Relaxed crystal structures

YMn3Ni2 (P6/mmm), relaxed in r2SCAN:
{"group": "P6/mmm", "cell": {"a": 5.165, "c": 4.058}, "sites": [["Y", "1a", 0, 0, 0], ["Ni", "2c", "1/3", "2/3", 0], ["Mn", "3g", 0.5, 0, 0.5]]}

Hf3Mn4Ni9 (P-3m1), relaxed in r2SCAN:
{"group": "P-3m1", "cell": {"a": 5.267, "c": 8.657}, "sites": [["Mn", "1a", 0, 0, 0], ["Mn", "3e", 0.5, 0, 0], ["Hf", "2d", "1/3", "2/3", 0.2658], ["Ni", "6i", 0.8272, 0.1728, 0.2468], ["Hf", "1b", 0, 0, 0.5], ["Ni", "3f", 0.5, 0, 0.5]]}

ThMn3Ni2 (P6/mmm), relaxed in r2SCAN:
{"group": "P6/mmm", "cell": {"a": 5.218, "c": 4.121}, "sites": [["Th", "1a", 0, 0, 0], ["Ni", "2c", "1/3", "2/3", 0], ["Mn", "3g", 0.5, 0, 0.5]]}

PaMn3Ni2 (Amm2), relaxed in r2SCAN:
{"group": "Amm2", "cell": {"a": 4.101, "b": 8.87, "c": 5.019}, "sites": [["Pa", "2a", 0, 0, 0], ["Mn", "2b", 0.5, 0, 0.4948], ["Mn", "4e", 0.5, 0.2499, 0.7738], ["Ni", "4d", 0, 0.1597, 0.5273]]}
